Relaxed structures: P42/mnm SnO2(110) on P63/mmc InGaO3(10-12)

2 cells of SnO2(110) on 1 of InGaO3(10-12), with [001] along [1-210]; the film is strained by +3.6% and −0.8% in the plane and −1.0% along its normal. The learned potential PET-MAD placed the film on the substrate, for up to three pairs of terminations. DFT then relaxed up to 6 Å on each side of the interface, with the rest of the substrate held and the rest of the film rigid, and the same atoms of each slab alone.

The strained slab of P42/mnm SnO2(110) alone (48 O and 24 Sn atoms), relaxed in r2SCAN+rVV10:
72
Lattice="3.3215 0 0 0 13.3323 0 0 0 33.6" pbc="T T F"
O 1.634 0.134 7.185
O 1.634 6.8 7.185
Sn 3.295 0.134 8.312
O 3.294 2.235 8.347
O 3.294 4.699 8.346
Sn 3.295 6.8 8.312
O 3.294 8.901 8.347
O 3.294 11.365 8.347
Sn 1.633 3.467 8.588
Sn 1.633 10.133 8.588
O 1.635 0.134 9.757
O 1.635 6.8 9.757
O 1.634 3.468 10.564
O 1.634 10.134 10.563
Sn 1.634 0.135 11.78
O 3.295 1.435 11.829
O 3.295 5.5 11.829
Sn 1.634 6.801 11.78
O 3.295 8.101 11.829
O 3.295 12.167 11.828
Sn 3.295 3.468 11.868
Sn 3.295 10.134 11.868
O 1.634 3.469 13.096
O 1.634 10.135 13.096
O 1.634 0.134 13.854
O 1.634 6.8 13.854
Sn 3.295 0.135 15.137
O 3.294 2.186 15.136
Sn 1.633 3.469 15.137
O 3.294 4.751 15.139
Sn 3.295 6.802 15.137
O 3.294 8.852 15.136
Sn 1.633 10.135 15.137
O 3.294 11.417 15.139
O 1.634 0.136 16.421
O 1.634 6.802 16.421
O 1.634 3.467 17.179
O 1.634 10.133 17.179
Sn 1.633 0.135 18.463
O 3.294 1.418 18.464
Sn 3.295 3.469 18.463
O 3.294 5.519 18.461
Sn 1.633 6.802 18.463
O 3.294 8.084 18.464
Sn 3.295 10.135 18.463
O 3.294 12.185 18.461
O 1.634 3.469 19.746
O 1.634 10.135 19.746
O 1.634 0.134 20.504
O 1.634 6.8 20.504
Sn 3.295 0.133 21.733
Sn 3.295 6.8 21.733
O 3.293 2.17 21.77
Sn 1.632 3.466 21.82
O 3.293 4.763 21.772
O 3.293 8.836 21.77
Sn 1.632 10.132 21.82
O 3.293 11.43 21.772
O 1.634 0.135 23.032
O 1.634 6.801 23.032
O 1.634 3.466 23.848
O 1.634 10.132 23.848
Sn 1.631 0.131 25.018
Sn 1.631 6.798 25.018
O 3.293 1.36 25.273
Sn 3.292 3.465 25.291
O 3.294 5.568 25.269
O 3.293 8.026 25.273
Sn 3.292 10.131 25.291
O 3.294 12.234 25.269
O 1.63 3.47 26.417
O 1.63 10.136 26.417
